Relaxed structures: Zn0.3125Cd0.6875Se/Zn0.25Cd0.4375Mg0.3125Se on InP(001)

Each layer is strained to the substrate's lattice, and an alloy is one quasirandom cell.

Bulk Zn0.25Cd0.4375Mg0.3125Se, strained in its (001) plane (7 Cd, 5 Mg, 16 Se and 4 Zn atoms), relaxed in r2SCAN+rVV10:
32
Lattice="8.3226 0 0 0 8.3226 0 0 0 12.0223" pbc="T T T"
Mg 4.103 -0.001 0.697
Mg 0.059 4.162 0.741
Mg 4.087 4.162 0.711
Cd 0.087 8.322 0.722
Se 6.227 4.157 2.097
Se 6.191 8.322 2.164
Se 2.084 4.21 2.305
Se 2.165 8.26 2.373
Mg 2.084 2.098 3.76
Cd 6.179 2.104 3.757
Zn 2.11 6.209 3.751
Cd 6.205 6.212 3.753
Se 0.03 2.074 5.226
Se 0.111 6.234 5.168
Se 4.076 2.199 5.345
Se 4.043 6.133 5.289
Cd 0.055 4.171 6.807
Zn 4.094 4.18 6.796
Cd 0.072 8.298 6.798
Cd 4.111 8.313 6.788
Se 6.124 4.127 8.178
Se 6.251 0.06 8.303
Se 2.188 4.163 8.371
Se 2.091 8.32 8.485
Zn 2.117 2.107 9.779
Mg 6.239 2.131 9.782
Zn 2.109 6.214 9.768
Cd 6.223 6.217 9.773
Se 0.087 2.148 11.177
Se 4.104 2.087 11.232
Se 0.12 6.176 11.2
Se 4.047 6.237 11.261

A superlattice of the two layers (25 Cd, 9 Mg, 48 Se and 14 Zn atoms), relaxed in r2SCAN:
96
Lattice="8.3226 0 0 0 8.3226 0 0 0 36.2794" pbc="T T T"
Zn 4.176 0.013 0.691
Zn 8.305 0.009 0.701
Cd 4.183 4.175 0.699
Zn 8.303 4.157 0.702
Se 2.083 8.318 2.01
Se 6.237 0.074 2.097
Se 1.97 4.17 2.109
Se 6.349 4.082 2.197
Zn 6.265 2.054 3.602
Cd 2.073 2.051 3.65
Cd 2.061 6.276 3.663
Cd 6.255 6.27 3.696
Se 4.283 2.077 5.092
Se 8.21 2.06 5.119
Se 0.018 6.235 5.302
Se 4.137 6.236 5.272
Cd 0.015 0.05 6.816
Cd 4.138 0.056 6.806
Cd 0.02 4.085 6.822
Cd 4.142 4.095 6.814
Se 6.242 0.001 8.374
Se 6.241 4.152 8.4
Se 2.069 0.114 8.469
Se 2.081 4.026 8.497
Zn 2.055 2.052 9.985
Cd 6.273 2.064 9.99
Cd 2.057 6.245 9.973
Cd 6.276 6.252 9.976
Se 4.059 1.965 11.41
Se 0.107 2.078 11.513
Se 4.178 6.344 11.547
Se 8.314 6.234 11.646
Zn 0.007 0.036 12.933
Zn 4.18 0.039 12.928
Zn 0.003 4.116 12.938
Cd 4.184 4.107 12.935
Se 2.094 0.015 14.251
Se 6.252 0.137 14.321
Se 6.361 4.023 14.425
Se 1.981 4.148 14.357
Cd 6.264 6.272 15.827
Cd 2.079 2.047 15.924
Zn 6.273 2.051 15.913
Cd 2.071 6.279 15.878
Se 4.278 2.065 17.395
Se 8.23 2.092 17.42
Se 4.177 6.247 17.451
Se 8.319 6.219 17.477
Mg 4.16 4.153 18.901
Mg 4.164 8.32 18.923
Cd 0.021 0.004 19.047
Mg 0.013 4.151 18.951
Se 6.231 4.154 20.376
Se 6.153 0.002 20.497
Se 2.101 4.203 20.456
Se 2.187 8.267 20.572
Mg 2.103 2.113 21.956
Zn 2.111 6.199 21.951
Cd 6.198 6.194 22.036
Cd 6.182 2.124 22.051
Se 0.13 6.233 23.409
Se 0.069 2.08 23.463
Se 4.017 6.126 23.535
Se 4.053 2.201 23.595
Zn 4.082 4.177 25.046
Cd 0.075 8.304 25.044
Cd 4.097 8.31 25.035
Cd 0.056 4.171 25.059
Se 6.114 4.119 26.428
Se 6.243 0.054 26.555
Se 2.188 4.165 26.629
Se 2.088 0.003 26.751
Zn 2.112 2.117 28.046
Mg 6.195 2.124 28.038
Zn 2.112 6.213 28.027
Cd 6.192 6.208 28.036
Se 0.063 2.189 29.413
Se 0.111 6.156 29.438
Se 4.082 2.102 29.532
Se 4.03 6.232 29.556
Cd 0.082 0.011 30.918
Mg 4.062 0.004 31.014
Mg 0.083 4.174 31.042
Mg 4.074 4.17 31.063
Se 6.211 0.002 32.376
Se 6.25 4.17 32.402
Se 2.068 4.235 32.679
Se 2.084 8.274 32.651
Cd 6.264 2.071 33.999
Cd 6.273 6.263 34.012
Mg 2.043 2.078 34.083
Zn 2.05 6.273 34.118
Se 4.129 1.982 35.526
Se 4.092 6.359 35.504
Se 0.013 2.085 35.632
Se 0.063 6.246 35.611
